Relaxed structures: Fm-3m NaH(100) on P21/c ZrO2(11-1)

4 cells of NaH(100) on 1 of ZrO2(11-1), with [01-1] along [101]; the film is strained by +0.9% and −2.7% in the plane and +0.4% along its normal. The learned potential PET-MAD placed the film on the substrate, for up to three pairs of terminations. DFT then relaxed up to 6 Å on each side of the interface, with the rest of the substrate held and the rest of the film rigid, and the same atoms of each slab alone.

The interface (32 H, 32 Na, 48 O and 24 Zr atoms), relaxed in r2SCAN+rVV10:
136
Lattice="6.7735 0 0 3.2502 6.5664 0 0 0 50.4" pbc="T T F"
O 4.405 2.139 6.861
O 1.409 1.271 7.309
O 6.147 4.508 7.396
O 6.006 0.114 7.789
Zr 6.158 2.23 7.752
O 3.123 4.295 8.01
Zr 4.511 5.889 8.028
Zr 3.013 2.236 8.292
Zr 7.934 5.181 8.307
O 3.235 0.074 8.823
O 7.782 3.197 9.006
O 4.978 2.363 9.358
O 4.263 6.176 9.997
O 8.239 5.456 10.389
O 2.769 2.034 10.583
Zr 6.24 6.392 10.928
O 6.053 4.342 11.076
Zr 8.021 3.399 11.164
Zr 4.729 2.778 11.35
O 6.696 1.851 11.48
Zr 9.738 6.395 11.621
O 3.222 4.189 11.944
O 4.497 0.752 12.127
O 4.926 6.53 12.504
O 7.801 3.821 13.189
O 4.98 3.032 13.566
O 9.509 6.17 13.756
Zr 2.99 3.955 14.088
O 2.789 1.919 14.243
Zr 4.752 1.017 14.351
Zr 1.475 0.35 14.509
O 6.688 6.014 14.617
Zr 6.487 3.979 14.772
O 6.742 1.763 15.103
O 4.497 4.901 15.293
O 8.45 4.113 15.671
O 4.551 1.404 16.355
O 1.73 0.616 16.733
O 6.259 3.754 16.923
Zr 6.514 1.538 17.254
O 9.563 6.069 17.41
Zr 4.752 5.167 17.518
Zr 8.249 4.5 17.676
O 3.438 3.598 17.784
Zr 3.237 1.562 17.939
O 6.742 5.913 18.27
O 1.247 2.485 18.46
O 5.2 1.696 18.838
O 4.551 5.554 19.522
O 8.493 4.771 19.899
O 3.012 1.334 20.085
Zr 6.507 5.692 20.424
O 6.298 3.668 20.608
Zr 1.495 2.745 20.661
O 6.938 1.173 20.898
Zr 4.989 2.084 20.853
Zr 3.239 5.712 21.109
O 3.474 3.491 21.435
O 4.76 0.05 21.658
O 5.209 5.965 22.026
O 8.059 3.024 22.66
O 5.205 2.269 23.037
O 2.999 5.449 23.229
Zr 3.191 3.24 23.626
Zr 5.11 0.296 23.84
Zr 5.003 6.202 24.048
O 6.95 5.327 24.124
O 3.185 1.229 24.229
Zr 6.75 3.258 24.239
O 7.009 1.081 24.53
O 4.74 4.198 24.679
O 1.848 3.521 25.125
H 8.502 6.533 25.963
H 6.304 3.01 26.38
H 5.232 6.267 26.352
Na 3.426 4.768 26.523
Na 1.377 1.792 26.585
Na 7.145 5.029 26.642
Na 4.496 1.797 26.764
H 2.972 2.943 27.497
H 7.542 4.931 29.118
Na 2.572 0.009 29.326
Na 5.909 3.247 29.325
H 4.399 1.495 29.421
H 0.86 1.595 29.367
H 4.205 4.933 29.437
Na 2.562 3.233 29.464
Na 9.279 6.519 29.46
Na 0.894 1.601 31.794
Na 4.281 1.601 31.794
H 2.554 3.243 31.794
H 5.94 3.243 31.794
Na 4.213 4.884 31.794
Na 7.6 4.884 31.794
H 5.872 6.526 31.794
H 9.259 6.526 31.794
H 0.894 1.601 34.184
H 4.281 1.601 34.184
Na 2.554 3.243 34.184
Na 5.94 3.243 34.184
H 4.213 4.884 34.184
H 7.6 4.884 34.184
Na 5.872 6.526 34.184
Na 9.259 6.526 34.184
Na 0.894 1.601 36.574
Na 4.281 1.601 36.574
H 2.554 3.243 36.574
H 5.94 3.243 36.574
Na 4.213 4.884 36.574
Na 7.6 4.884 36.574
H 5.872 6.526 36.574
H 9.259 6.526 36.574
H 0.894 1.601 38.964
H 4.281 1.601 38.964
Na 2.554 3.243 38.964
Na 5.94 3.243 38.964
H 4.213 4.884 38.964
H 7.6 4.884 38.964
Na 5.872 6.526 38.964
Na 9.259 6.526 38.964
Na 0.903 1.607 41.345
Na 4.29 1.607 41.345
H 2.559 3.253 41.338
H 5.946 3.253 41.338
Na 4.222 4.891 41.345
Na 7.609 4.891 41.345
H 5.877 6.536 41.338
H 9.264 6.536 41.338
H 0.893 1.606 43.74
H 4.28 1.606 43.74
Na 2.556 3.243 43.723
Na 5.943 3.243 43.723
H 4.211 4.889 43.74
H 7.598 4.889 43.74
Na 5.875 6.526 43.723
Na 9.261 6.526 43.723

The strained slab of Fm-3m NaH(100) alone (32 H and 32 Na atoms), relaxed in r2SCAN+rVV10:
64
Lattice="6.7735 0 0 3.2502 6.5664 0 0 0 30.24" pbc="T T F"
H 2.583 0.002 6.766
H 5.969 0.004 6.763
Na 0.855 1.643 6.776
Na 4.246 1.644 6.784
H 2.523 3.285 6.761
H 5.912 3.282 6.767
Na 4.184 4.923 6.777
Na 7.565 4.926 6.775
Na 5.971 -0.001 9.16
H 0.855 1.643 9.166
H 4.243 1.643 9.168
Na 2.517 3.283 9.163
Na 5.907 3.279 9.164
H 4.177 4.926 9.167
H 7.568 4.923 9.165
Na 5.832 6.563 9.164
Na 0.861 1.635 11.533
Na 4.248 1.635 11.533
H 2.521 3.276 11.533
H 5.907 3.276 11.533
Na 4.18 4.918 11.533
Na 7.566 4.918 11.533
H 5.839 6.559 11.533
H 9.226 6.559 11.533
H 0.861 1.635 13.923
H 4.248 1.635 13.923
Na 2.521 3.276 13.923
Na 5.907 3.276 13.923
H 4.18 4.918 13.923
H 7.566 4.918 13.923
Na 5.839 6.559 13.923
Na 9.226 6.559 13.923
Na 0.861 1.635 16.313
Na 4.248 1.635 16.313
H 2.521 3.276 16.313
H 5.907 3.276 16.313
Na 4.18 4.918 16.313
Na 7.566 4.918 16.313
H 5.839 6.559 16.313
H 9.226 6.559 16.313
H 0.861 1.635 18.703
H 4.248 1.635 18.703
Na 2.521 3.276 18.703
Na 5.907 3.276 18.703
H 4.18 4.918 18.703
H 7.566 4.918 18.703
Na 5.839 6.559 18.703
Na 9.226 6.559 18.703
H 2.594 0.003 21.077
H 5.981 0.003 21.077
Na 0.87 1.641 21.084
Na 4.257 1.641 21.084
H 2.526 3.286 21.077
H 5.912 3.286 21.077
Na 4.189 4.924 21.084
Na 7.576 4.924 21.084
H 0.86 1.639 23.479
H 4.247 1.639 23.479
Na 2.523 3.276 23.462
Na 5.91 3.276 23.462
H 4.178 4.922 23.479
H 7.565 4.922 23.479
Na 5.841 6.56 23.462
Na 9.228 6.56 23.462
